Relaxed surfaces of CaCu2O4 (I41/a)

Miller indices refer to the conventional cell with roughly a = 5.7 Å, c = 9.3 Å. A slab's termination, or an adsorbate's site, needn't be the most stable one. Unless it was free, the lattice is the bulk crystal's, which may come from another functional.

A (211) slab (12 Ca, 24 Cu and 48 O atoms), relaxed in r2SCAN:
84
Lattice="6.1909 0 0 2.8017 20.0546 0 0 0 22.4063" pbc="T T F"
O 1.555 1.357 7.676
O 5.366 2.032 7.923
Cu 0.086 0.401 7.953
O 3.167 12.539 8.285
Cu 0.782 2.824 8.431
O 1.969 6.121 8.441
O 7.336 8.681 8.379
O 5.63 18.688 8.376
Ca 3.908 4.708 8.516
Ca 2.115 14.535 8.638
O 6.389 16.151 8.576
Cu 2.713 7.792 8.695
Cu 7.193 17.783 8.684
O 6.191 4.405 8.816
O 4.324 6.924 8.84
Cu 5.826 7.896 8.809
O 5.438 11.114 8.823
Cu 4.864 12.796 8.836
Cu 4.135 17.827 8.807
O 4.431 14.58 8.891
O 2.585 16.875 8.92
O 8.033 19.41 8.945
Ca 3.438 0.941 9.017
O 3.433 9.363 9.149
Ca 1.676 10.964 9.077
O 2.377 3.143 9.25
O 6.585 13.129 9.491
Cu 0.973 5.572 9.868
Cu 5.41 15.602 10.025
O 5.899 8.093 10.591
O 4.191 18.129 10.616
O 3.888 4.333 10.806
Ca 4.707 10.231 10.85
O 4.602 1.741 10.945
O 2.007 14.361 11.032
Ca 0.241 0.171 11.061
Cu 2.341 3.414 11.099
Cu 5.429 3.383 11.104
O 1.894 6.647 11.055
O 2.771 11.79 11.087
O 2.639 0.157 11.175
Cu 1.401 8.404 11.203
O 6.354 16.652 11.231
Cu 5.897 18.432 11.203
O 6.221 5.019 11.319
Cu 3.564 13.425 11.303
Cu 6.652 13.395 11.308
Ca 2.561 16.638 11.345
O 0.795 2.448 11.374
O 7.099 10.162 11.351
O 4.391 15.068 11.462
Ca 4.285 6.578 11.556
O 5.105 12.476 11.6
O 3.094 8.716 11.815
O 7.604 18.735 11.79
Cu 3.583 1.207 12.382
Cu 1.829 11.237 12.538
O 2.408 3.68 12.915
O 6.616 13.666 13.157
Ca 1.126 5.845 13.329
O 5.56 7.446 13.257
Ca 5.555 15.868 13.389
O 4.562 2.229 13.515
O 3.761 17.454 13.461
O 3.018 19.988 13.487
Cu 4.129 4.013 13.57
O 3.555 5.695 13.583
Cu 3.167 8.913 13.597
O 4.669 9.885 13.566
O 2.802 12.404 13.59
Cu 7.659 19.037 13.6
Cu 6.28 9.017 13.711
Cu 4.602 19.08 13.722
O 2.603 0.658 13.831
Ca 0.687 2.274 13.768
Ca 5.085 12.101 13.89
O 1.656 8.128 14.028
O 7.023 10.688 13.965
Cu 2.02 13.985 13.975
O 6.165 18.176 14.031
O 5.825 4.27 14.121
O 3.626 14.776 14.483
Cu 2.715 16.407 14.453
O 7.438 15.452 14.73

A (211) slab with OH added as an adsorbate (12 Ca, 24 Cu, 1 H and 49 O atoms), relaxed in r2SCAN with the first 49 atoms held:
86
Lattice="6.1909 0 0 2.8017 20.0546 0 0 0 22.4063" pbc="T T F"
O 1.555 1.357 6.426
Cu 0.086 0.401 6.703
O 5.366 2.032 6.673
O 3.167 12.539 7.035
O 7.336 8.681 7.129
O 5.63 18.688 7.126
Cu 0.782 2.824 7.181
O 1.969 6.121 7.191
Ca 3.908 4.708 7.266
O 6.389 16.151 7.326
Cu 2.713 7.792 7.445
Ca 2.115 14.535 7.388
Cu 7.193 17.783 7.434
O 6.191 4.405 7.566
O 4.324 6.924 7.59
Cu 5.826 7.896 7.559
O 5.438 11.114 7.573
Cu 4.864 12.796 7.586
O 4.431 14.58 7.641
Cu 4.135 17.827 7.557
O 2.585 16.875 7.67
O 8.033 19.41 7.695
Ca 3.438 0.941 7.767
Ca 1.676 10.964 7.827
O 3.433 9.363 7.899
O 2.377 3.143 8
O 6.585 13.129 8.241
Cu 0.973 5.572 8.618
Cu 5.41 15.602 8.775
O 5.899 8.093 9.341
O 4.191 18.129 9.366
O 3.888 4.333 9.556
Ca 4.707 10.231 9.6
O 4.602 1.741 9.695
Ca 0.241 0.171 9.811
Cu 2.341 3.414 9.849
O 1.894 6.647 9.805
O 2.771 11.79 9.837
O 2.007 14.361 9.782
O 2.639 0.157 9.925
Cu 5.429 3.383 9.854
Cu 1.401 8.404 9.953
O 6.354 16.652 9.981
Cu 5.897 18.432 9.953
O 6.221 5.019 10.069
O 7.099 10.162 10.101
Cu 3.564 13.425 10.053
Cu 6.652 13.395 10.058
O 4.391 15.068 10.212
O 0.794 2.447 10.125
Ca 2.567 16.64 10.119
Ca 4.287 6.572 10.312
O 5.106 12.476 10.348
O 3.094 8.715 10.563
O 7.572 18.796 10.582
Cu 3.588 1.181 11.135
Cu 1.832 11.246 11.289
O 2.413 3.657 11.668
O 6.612 13.671 11.921
O 5.563 7.436 12.016
Ca 1.126 5.827 12.081
Ca 5.559 15.84 12.121
O 3.799 17.371 12.207
O 3.027 19.902 12.177
O 4.559 2.192 12.283
Cu 4.137 3.979 12.322
O 3.559 5.663 12.33
Cu 3.171 8.904 12.345
O 4.674 9.876 12.312
O 2.803 12.446 12.329
Cu 7.718 18.859 12.393
Cu 4.598 19.028 12.433
Ca 0.684 2.228 12.521
Cu 6.287 9.01 12.459
O 2.578 0.616 12.556
Ca 5.095 12.077 12.627
O 7.034 10.684 12.717
Cu 2.01 14.021 12.736
O 6.124 18.07 12.688
O 1.662 8.117 12.775
O 5.836 4.238 12.865
O 3.585 14.898 13.16
Cu 2.725 16.481 13.387
O 7.443 15.451 13.578
O 8.224 18.098 14.054
H 7.344 17.873 14.402

A (211) slab with OH added as an adsorbate (12 Ca, 24 Cu, 1 H and 49 O atoms), relaxed in r2SCAN with the first 49 atoms held:
86
Lattice="6.1909 0 0 2.8017 20.0546 0 0 0 22.4063" pbc="T T F"
O 1.555 1.357 6.426
Cu 0.086 0.401 6.703
O 5.366 2.032 6.673
O 3.167 12.539 7.035
O 7.336 8.681 7.129
O 5.63 18.688 7.126
Cu 0.782 2.824 7.181
O 1.969 6.121 7.191
Ca 3.908 4.708 7.266
O 6.389 16.151 7.326
Cu 2.713 7.792 7.445
Ca 2.115 14.535 7.388
Cu 7.193 17.783 7.434
O 6.191 4.405 7.566
O 4.324 6.924 7.59
Cu 5.826 7.896 7.559
O 5.438 11.114 7.573
Cu 4.864 12.796 7.586
O 4.431 14.58 7.641
Cu 4.135 17.827 7.557
O 2.585 16.875 7.67
O 8.033 19.41 7.695
Ca 3.438 0.941 7.767
Ca 1.676 10.964 7.827
O 3.433 9.363 7.899
O 2.377 3.143 8
O 6.585 13.129 8.241
Cu 0.973 5.572 8.618
Cu 5.41 15.602 8.775
O 5.899 8.093 9.341
O 4.191 18.129 9.366
O 3.888 4.333 9.556
Ca 4.707 10.231 9.6
O 4.602 1.741 9.695
Ca 0.241 0.171 9.811
Cu 2.341 3.414 9.849
O 1.894 6.647 9.805
O 2.771 11.79 9.837
O 2.007 14.361 9.782
O 2.639 0.157 9.925
Cu 5.429 3.383 9.854
Cu 1.401 8.404 9.953
O 6.354 16.652 9.981
Cu 5.897 18.432 9.953
O 6.221 5.019 10.069
O 7.099 10.162 10.101
Cu 3.564 13.425 10.053
Cu 6.652 13.395 10.058
O 4.391 15.068 10.212
O 0.795 2.453 10.124
Ca 4.279 6.581 10.286
Ca 2.556 16.616 10.273
O 5.101 12.487 10.382
O 7.592 18.758 10.546
O 3.092 8.716 10.572
Cu 3.58 1.222 11.125
Cu 1.831 11.172 11.299
O 2.404 3.715 11.662
O 6.769 13.596 11.893
O 5.533 7.407 12.009
Ca 1.125 5.849 12.073
Ca 5.934 15.77 12.114
O 0.18 0.033 12.208
O 4.552 2.262 12.252
Cu 4.128 4.043 12.318
O 3.559 5.725 12.329
O 4.661 9.863 12.334
Cu 3.155 8.899 12.358
Cu 7.663 19.045 12.359
Ca 0.681 2.319 12.517
Cu 6.252 8.976 12.475
O 2.793 12.16 12.472
Cu 2.28 13.87 12.506
O 8.177 15.674 12.482
O 2.591 0.713 12.568
Cu 4.537 19.173 12.551
O 6.996 10.63 12.71
Ca 5.097 12.138 12.694
O 3.356 17.754 12.668
O 6.105 18.217 12.731
O 1.641 8.102 12.776
O 5.816 4.296 12.882
O 3.877 14.283 13.264
Cu 3.511 16.092 13.352
O 5.045 16.307 14.254
H 5.3 17.243 14.265

A (211) slab (12 Ca, 24 Cu and 48 O atoms), relaxed in HSE06+D4 with the first 49 atoms held:
84
Lattice="6.1909 0 0 2.8017 20.0546 0 0 0 22.4063" pbc="T T F"
O 1.555 1.357 6.426
Cu 0.086 0.401 6.703
O 5.366 2.032 6.673
O 3.167 12.539 7.035
O 7.336 8.681 7.129
O 5.63 18.688 7.126
Cu 0.782 2.824 7.181
O 1.969 6.121 7.191
Ca 3.908 4.708 7.266
O 6.389 16.151 7.326
Cu 2.713 7.792 7.445
Ca 2.115 14.535 7.388
Cu 7.193 17.783 7.434
O 6.191 4.405 7.566
O 4.324 6.924 7.59
Cu 5.826 7.896 7.559
O 5.438 11.114 7.573
Cu 4.864 12.796 7.586
O 4.431 14.58 7.641
Cu 4.135 17.827 7.557
O 2.585 16.875 7.67
O 8.033 19.41 7.695
Ca 3.438 0.941 7.767
Ca 1.676 10.964 7.827
O 3.433 9.363 7.899
O 2.377 3.143 8
O 6.585 13.129 8.241
Cu 0.973 5.572 8.618
Cu 5.41 15.602 8.775
O 5.899 8.093 9.341
O 4.191 18.129 9.366
O 3.888 4.333 9.556
Ca 4.707 10.231 9.6
O 4.602 1.741 9.695
Ca 0.241 0.171 9.811
Cu 2.341 3.414 9.849
O 1.894 6.647 9.805
O 2.771 11.79 9.837
O 2.007 14.361 9.782
O 2.639 0.157 9.925
Cu 5.429 3.383 9.854
Cu 1.401 8.404 9.953
O 6.354 16.652 9.981
Cu 5.897 18.432 9.953
O 6.221 5.019 10.069
O 7.099 10.162 10.101
Cu 3.564 13.425 10.053
Cu 6.652 13.395 10.058
O 4.391 15.068 10.212
O 0.794 2.453 10.097
Ca 2.56 16.624 10.067
Ca 4.286 6.563 10.342
O 5.106 12.488 10.332
O 7.596 18.741 10.536
O 3.08 8.716 10.574
Cu 3.587 1.197 11.119
Cu 1.83 11.238 11.275
O 2.403 3.652 11.645
O 6.611 13.648 11.901
O 5.537 7.439 12.05
Ca 1.075 5.825 12.091
Ca 5.541 15.856 12.097
O 4.57 2.186 12.24
O 3.768 17.444 12.222
O 3.023 19.966 12.214
Cu 4.118 3.963 12.32
O 3.54 5.64 12.335
Cu 3.172 8.874 12.338
O 4.66 9.857 12.285
O 2.8 12.423 12.316
Cu 7.661 19.041 12.334
Cu 6.276 9.008 12.433
Ca 0.669 2.291 12.498
Cu 4.601 19.077 12.458
O 2.607 0.628 12.563
Ca 5.101 12.038 12.591
O 1.658 8.104 12.712
O 7.029 10.681 12.685
Cu 2.002 13.981 12.708
O 6.172 18.175 12.72
O 5.81 4.236 12.871
O 3.579 14.818 13.206
Cu 2.689 16.418 13.191
O 7.433 15.456 13.44

A (211) slab with OH added as an adsorbate (12 Ca, 24 Cu, 1 H and 49 O atoms), relaxed in HSE06+D4 with the first 49 atoms held:
86
Lattice="6.1909 0 0 2.8017 20.0546 0 0 0 22.4063" pbc="T T F"
O 1.555 1.357 6.426
Cu 0.086 0.401 6.703
O 5.366 2.032 6.673
O 3.167 12.539 7.035
O 7.336 8.681 7.129
O 5.63 18.688 7.126
Cu 0.782 2.824 7.181
O 1.969 6.121 7.191
Ca 3.908 4.708 7.266
O 6.389 16.151 7.326
Cu 2.713 7.792 7.445
Ca 2.115 14.535 7.388
Cu 7.193 17.783 7.434
O 6.191 4.405 7.566
O 4.324 6.924 7.59
Cu 5.826 7.896 7.559
O 5.438 11.114 7.573
Cu 4.864 12.796 7.586
O 4.431 14.58 7.641
Cu 4.135 17.827 7.557
O 2.585 16.875 7.67
O 8.033 19.41 7.695
Ca 3.438 0.941 7.767
Ca 1.676 10.964 7.827
O 3.433 9.363 7.899
O 2.377 3.143 8
O 6.585 13.129 8.241
Cu 0.973 5.572 8.618
Cu 5.41 15.602 8.775
O 5.899 8.093 9.341
O 4.191 18.129 9.366
O 3.888 4.333 9.556
Ca 4.707 10.231 9.6
O 4.602 1.741 9.695
Ca 0.241 0.171 9.811
Cu 2.341 3.414 9.849
O 1.894 6.647 9.805
O 2.771 11.79 9.837
O 2.007 14.361 9.782
O 2.639 0.157 9.925
Cu 5.429 3.383 9.854
Cu 1.401 8.404 9.953
O 6.354 16.652 9.981
Cu 5.897 18.432 9.953
O 6.221 5.019 10.069
O 7.099 10.162 10.101
Cu 3.564 13.425 10.053
Cu 6.652 13.395 10.058
O 4.391 15.068 10.212
O 0.795 2.455 10.102
Ca 2.57 16.623 10.113
Ca 4.286 6.561 10.336
O 5.107 12.486 10.327
O 3.079 8.713 10.575
O 7.562 18.802 10.558
Cu 3.59 1.169 11.127
Cu 1.831 11.245 11.275
O 2.411 3.647 11.647
O 6.609 13.655 11.905
Ca 1.066 5.808 12.089
O 5.531 7.427 12.057
Ca 5.546 15.828 12.101
O 3.023 19.871 12.149
O 3.8 17.359 12.203
O 4.566 2.154 12.262
Cu 4.134 3.93 12.324
O 3.552 5.61 12.323
Cu 3.167 8.879 12.337
O 4.659 9.855 12.283
O 2.801 12.448 12.303
Cu 6.273 9.005 12.434
Cu 7.714 18.849 12.359
Cu 4.591 19.017 12.416
O 2.569 0.593 12.533
Ca 0.663 2.225 12.524
Ca 5.099 12.045 12.585
O 6.125 18.071 12.628
O 1.656 8.1 12.705
O 7.03 10.678 12.685
Cu 2 14.013 12.711
O 5.827 4.2 12.87
O 3.554 14.906 13.128
Cu 2.711 16.472 13.365
O 7.439 15.446 13.526
O 8.196 18.09 14.007
H 7.318 17.873 14.346
